Relaxed structures: P-6m2 NbN(10-10) on F-43m BeS(110)

6 cells of NbN(10-10) on 3 of BeS(110), with [1-210] along [1-1-2]; the film is strained by +1.1% and −2.2% in the plane and +0.3% along its normal. The learned potential PET-MAD placed the film on the substrate, for up to three pairs of terminations. DFT then relaxed up to 6 Å on each side of the interface, with the rest of the substrate held and the rest of the film rigid, and the same atoms of each slab alone.

The interface (33 Be, 30 N, 30 Nb and 33 S atoms), relaxed in r2SCAN+rVV10:
126
Lattice="3.4399 4.8647 0 -6.8798 4.8647 0 0 0 43.2" pbc="T T F"
S -1.722 3.59 6.626
S 1.717 3.59 6.626
S -1.722 8.455 6.626
Be -3.442 4.526 7.118
Be -0.002 4.526 7.118
Be -3.442 9.39 7.118
S 0.002 1.22 8.434
Be -1.718 2.434 8.377
Be 1.722 2.434 8.377
S -3.438 6.085 8.434
S 0.002 6.085 8.434
Be -1.718 7.299 8.377
S -1.719 3.641 10.132
S 1.72 3.641 10.132
S -1.719 8.506 10.132
Be -3.439 4.861 10.163
Be 0.001 4.861 10.163
Be -3.439 9.726 10.163
S 0 1.216 11.856
Be -1.72 2.432 11.856
Be 1.72 2.432 11.856
S -3.44 6.081 11.856
S 0 6.081 11.856
Be -1.72 7.297 11.856
Be 0 0 13.576
S -5.16 3.649 13.576
S -1.72 3.648 13.576
S 1.72 3.648 13.576
Be -3.44 4.865 13.576
Be 0 4.865 13.576
S 0 1.216 15.296
Be -1.72 2.432 15.296
Be 1.72 2.432 15.296
S -3.44 6.081 15.296
S 0 6.081 15.296
Be -1.72 7.297 15.296
Be 0 0 17.016
S -5.16 3.648 17.016
S -1.72 3.648 17.016
S 1.72 3.648 17.016
Be -3.44 4.865 17.016
Be 0 4.865 17.016
S 0 1.216 18.736
Be -1.72 2.432 18.736
Be 1.72 2.432 18.736
S -3.44 6.081 18.736
S 0 6.081 18.736
Be -1.72 7.297 18.736
S -1.722 3.675 20.39
S -1.731 8.477 20.425
S 1.741 3.695 20.471
Be -3.47 4.846 20.46
Be -6.845 4.88 20.46
Be -0.001 4.888 20.487
S 0.021 1.339 22.145
Be -1.734 2.474 22.087
Be -1.81 7.155 22.076
Be -5.081 7.267 22.093
S -3.512 5.992 22.215
S 0.043 6.094 22.248
S -1.716 3.821 23.591
S -1.956 8.453 23.62
S 1.906 3.77 23.885
Be -6.592 5.194 23.922
Be -3.603 4.369 24.038
Be 0.003 4.802 24.026
N 2.272 3.236 25.532
N -6.3 5.661 25.535
N -3.883 4.12 25.743
N 0.057 4.896 25.718
N -2.261 6.425 25.789
N -1.689 2.335 25.877
Nb -2.494 8.476 26.29
Nb 0.287 2.796 26.374
Nb -1.939 4.447 26.412
Nb 2.042 5.28 26.42
Nb -4.221 6.064 26.371
Nb -0.23 6.878 26.422
N -5.4 6.871 28.05
N -3.671 9.293 28.047
N -0.803 3.631 28.106
N -3.105 5.255 28.116
N 0.9 6.049 28.133
N -1.383 7.694 28.087
Nb -0.522 1.598 28.946
Nb 1.196 4.024 28.944
Nb -5.116 4.842 28.926
Nb -3.388 7.282 28.928
Nb -2.818 3.222 28.96
Nb -1.099 5.657 28.962
N -1.67 2.412 30.649
N -3.963 4.033 30.649
N 0.05 4.844 30.649
N -6.256 5.655 30.649
N -2.243 6.466 30.649
N -4.537 8.087 30.649
Nb 0.334 2.816 31.5
Nb -1.959 4.438 31.5
Nb 2.054 5.248 31.5
Nb -4.252 6.059 31.5
Nb -0.239 6.87 31.5
Nb -2.532 8.492 31.5
N -0.812 3.628 33.212
N -3.105 5.249 33.212
N 0.908 6.06 33.212
N -5.399 6.871 33.212
N -1.385 7.682 33.212
N -3.679 9.303 33.212
Nb -0.525 1.601 34.069
Nb -2.819 3.222 34.069
Nb 1.195 4.033 34.069
Nb -5.112 4.844 34.069
Nb -1.099 5.654 34.069
Nb -3.392 7.276 34.069
N -1.671 2.413 35.764
N -3.964 4.034 35.764
N 0.049 4.845 35.764
N -6.258 5.656 35.764
N -2.244 6.467 35.764
N -4.538 8.088 35.764
Nb 0.335 2.82 36.605
Nb -1.958 4.441 36.605
Nb 2.055 5.252 36.605
Nb -4.252 6.063 36.605
Nb -0.238 6.874 36.605
Nb -2.532 8.495 36.605

The strained slab of P-6m2 NbN(10-10) alone (30 N and 30 Nb atoms), relaxed in r2SCAN+rVV10:
60
Lattice="3.4399 4.8647 0 -6.8798 4.8647 0 0 0 24" pbc="T T F"
N -1.662 2.418 6.562
N -3.955 4.039 6.562
N 0.058 4.85 6.562
N -6.248 5.661 6.562
N -2.235 6.471 6.562
N -4.528 8.093 6.562
Nb 0.345 2.824 7.171
Nb -1.948 4.445 7.171
Nb 2.065 5.256 7.171
Nb -4.242 6.067 7.171
Nb -0.229 6.878 7.171
Nb -2.522 8.499 7.171
N -0.801 3.634 8.931
N -3.095 5.256 8.931
N 0.918 6.066 8.931
N -5.388 6.877 8.931
N -1.375 7.688 8.932
N -3.668 9.31 8.931
Nb -0.515 1.607 9.779
Nb -2.808 3.228 9.779
Nb 1.205 4.039 9.779
Nb -5.102 4.85 9.779
Nb -1.088 5.661 9.779
Nb -3.382 7.282 9.779
N -1.66 2.419 11.499
N -3.953 4.041 11.499
N 0.06 4.852 11.499
N -6.246 5.663 11.499
N -2.233 6.473 11.499
N -4.526 8.095 11.499
Nb 0.344 2.824 12.35
Nb -1.949 4.445 12.35
Nb 2.064 5.256 12.35
Nb -4.242 6.067 12.35
Nb -0.229 6.877 12.35
Nb -2.522 8.499 12.35
N -0.802 3.635 14.061
N -3.095 5.257 14.061
N 0.918 6.068 14.061
N -5.388 6.879 14.061
N -1.375 7.689 14.061
N -3.668 9.311 14.061
Nb -0.515 1.608 14.919
Nb -2.808 3.23 14.919
Nb 1.205 4.04 14.919
Nb -5.102 4.851 14.919
Nb -1.088 5.662 14.919
Nb -3.382 7.284 14.919
N -1.661 2.42 16.613
N -3.954 4.042 16.613
N 0.059 4.853 16.613
N -6.247 5.663 16.613
N -2.234 6.474 16.613
N -4.527 8.096 16.613
Nb 0.345 2.827 17.454
Nb -1.948 4.449 17.454
Nb 2.065 5.26 17.454
Nb -4.241 6.07 17.454
Nb -0.228 6.881 17.454
Nb -2.521 8.503 17.454
